Relaxed point defects in In2SiO5 (C2/c)

Each is one defect in a periodic cell, named by the atoms that it adds and removes. Nearby atoms may have rearranged, and its site needn't be the most stable one. Unless it was free, the lattice is the bulk crystal's, which may come from another functional.

O in place of one In atom (In23O61Si12, charge -5), loosely relaxed in r2SCAN:
96
Lattice="-5.306 0 8.8259 -6.8996 9.8459 0.0096 -6.8996 -9.8459 0.0096" pbc="T T T"
In -7.613 5.021 0.134
In -7.605 -1.622 0.251
O -9.991 -3.777 0.672
O -3.213 -0.504 0.673
O -9.729 2.7 0.768
O -7.564 -6.08 0.916
O -7.604 7.258 0.966
O -7.625 0.568 1.127
O -2.572 1.922 1.245
O -6.578 3.515 1.243
O -9.462 5.22 1.242
O -6.446 -2.989 1.291
O -13.545 0.329 1.259
In -9.789 0.709 1.281
In -9.63 -5.785 1.406
In -2.791 -2.462 1.419
O -5.002 -5.64 1.59
O -11.959 -2.245 1.584
O -9.362 -1.427 1.565
Si -10.302 3.865 1.684
Si -10.406 -2.657 1.775
Si -3.463 0.666 1.785
O -5.044 1.078 1.808
O -11.402 -5.443 2.633
Si -13.002 0.75 2.727
O -11.459 1.284 2.688
Si -6.042 3.944 2.721
Si -5.996 -2.589 2.797
O -4.443 -2.106 2.814
In -6.672 -5.829 3.002
In -13.635 -2.474 3.027
In -6.8 0.77 3.108
O -8.653 -5.346 3.215
O -2.908 0.16 3.225
O -6.963 5.222 3.183
O -10.23 -2.999 3.348
O -7.006 -1.409 3.322
O -13.981 1.904 3.342
O -9.951 3.597 3.262
O -8.889 0.593 3.49
O -8.807 7.144 3.476
O -13.012 -0.573 3.646
O -6.179 -3.866 3.765
O -6.399 2.773 3.79
In -8.973 -1.526 4.299
In -8.827 5.008 4.296
In -10.179 -4.921 4.53
In -10.361 1.613 4.546
In -8.848 -8.457 4.739
O -10.327 -7.023 4.722
In -10.136 8.251 4.749
O -5.874 0.567 5.051
O -12.747 3.853 5.094
O -12.84 -2.661 5.155
O -10.452 -0.55 5.447
O -10.293 5.963 5.403
O -14.931 -0.567 5.472
O -12.063 -5.119 5.597
O -9.056 -3.375 5.588
O -5.297 -1.896 5.662
O -12.164 1.421 5.682
In -5.193 2.472 5.716
O -9.315 3.073 5.688
In -12.342 5.825 5.823
In -12.709 -0.648 5.893
Si -13.026 -3.93 6.144
O -7.799 -0.923 6.092
Si -6.201 -0.622 6.114
O -17.042 0.18 6.117
O -7.685 5.418 6.106
Si -13.099 2.68 6.172
O -14.62 2.255 6.257
Si -8.705 -3.848 7.112
Si -15.736 -0.499 7.08
O -7.224 2.184 7.07
O -16.48 -2 7.219
Si -8.76 2.645 7.154
O -14.019 5.595 7.174
O -9.672 -5.073 7.421
In -9.477 -0.708 7.452
In -9.371 5.799 7.454
O -5.795 -0.241 7.641
O -12.487 3.126 7.624
O -11.522 -7.175 7.684
O -12.599 -3.567 7.672
O -14.123 -0.699 7.656
O -9.707 1.43 7.698
O -11.512 -0.541 7.925
O -11.427 6.01 7.888
O -8.984 -2.651 8.188
O -9.005 3.859 8.219
In -11.389 -5.22 8.525
O -16.367 0.072 8.563
In -11.297 8.396 8.665
In -12.952 -8.141 8.835
In -11.553 1.611 8.799

O in place of one In atom (In23O61Si12, charge -4, atomic moments summing to 0.9 μB), loosely relaxed in r2SCAN:
96
Lattice="-5.306 0 8.8259 -6.8996 9.8459 0.0096 -6.8996 -9.8459 0.0096" pbc="T T T"
In -7.619 -8.128 0.039
In -7.623 4.981 0.126
In -7.597 -1.619 0.215
O -10.028 -3.788 0.678
O -3.19 -0.513 0.681
O -9.726 2.7 0.779
O -7.579 -6.043 0.927
O -7.598 7.238 0.968
O -7.604 0.548 1.09
O -6.559 3.512 1.238
O -9.464 5.211 1.232
O -6.453 -3.014 1.271
O -13.546 0.299 1.287
In -9.753 0.725 1.343
O -2.555 1.915 1.252
In -9.646 -5.786 1.425
In -2.784 -2.486 1.396
O -9.338 -1.44 1.505
O -5.006 -5.636 1.59
O -11.948 -2.199 1.643
Si -10.307 3.865 1.686
Si -10.394 -2.649 1.775
Si -3.46 0.664 1.779
O -5.038 1.086 1.781
O -11.407 -5.423 2.652
O -11.464 1.226 2.725
Si -6.045 3.951 2.723
Si -6.001 -2.603 2.772
O -4.446 -2.13 2.782
Si -13.019 0.732 2.759
In -6.677 -5.815 2.997
In -13.645 -2.479 3.034
In -6.767 0.771 3.091
O -2.957 0.181 3.248
O -6.973 5.221 3.188
O -8.681 -5.468 3.278
O -10.166 -2.998 3.339
O -6.985 -1.4 3.291
O -13.992 1.915 3.328
O -9.964 3.592 3.267
O -8.816 7.111 3.438
O -8.859 0.596 3.479
O -13.13 -0.549 3.741
O -6.204 -3.857 3.768
O -6.426 2.777 3.783
In -8.915 -1.535 4.295
In -8.826 4.996 4.301
In -10.321 1.643 4.532
In -10.198 -4.908 4.564
In -8.875 -8.345 4.655
In -10.187 8.179 4.677
O -10.408 -7.001 4.757
O -5.83 0.583 5.046
O -12.76 3.847 5.089
O -12.882 -2.629 5.168
O -15.281 -0.642 5.427
O -10.376 -0.543 5.439
O -10.3 5.975 5.397
O -12.106 -5.081 5.595
O -9.033 -3.357 5.579
O -5.261 -1.881 5.637
O -12.117 1.418 5.671
In -5.297 2.543 5.747
O -9.29 3.092 5.688
In -12.352 5.818 5.822
In -12.511 -0.666 5.897
O -7.753 -0.923 6.096
Si -6.16 -0.602 6.106
O -7.716 5.449 6.126
Si -13.061 -3.9 6.158
O -16.955 0.29 6.195
O -14.595 2.162 6.213
Si -13.088 2.654 6.151
Si -8.705 -3.847 7.101
O -7.207 2.194 7.071
Si -15.736 -0.525 7.156
Si -8.747 2.656 7.157
O -14.026 5.574 7.17
O -16.549 -1.982 7.311
O -9.714 -5.054 7.37
O -14.079 -0.765 7.474
In -9.42 -0.702 7.463
In -9.395 5.8 7.471
O -5.727 -0.226 7.627
O -12.504 3.104 7.614
O -11.532 -7.148 7.7
O -12.61 -3.532 7.675
O -9.686 1.427 7.683
O -11.471 -0.559 7.911
O -11.45 5.983 7.881
O -8.98 -2.658 8.188
O -9.005 3.855 8.228
In -11.395 -5.186 8.541
O -16.274 0.094 8.605
In -11.337 8.342 8.708
In -11.531 1.619 8.787
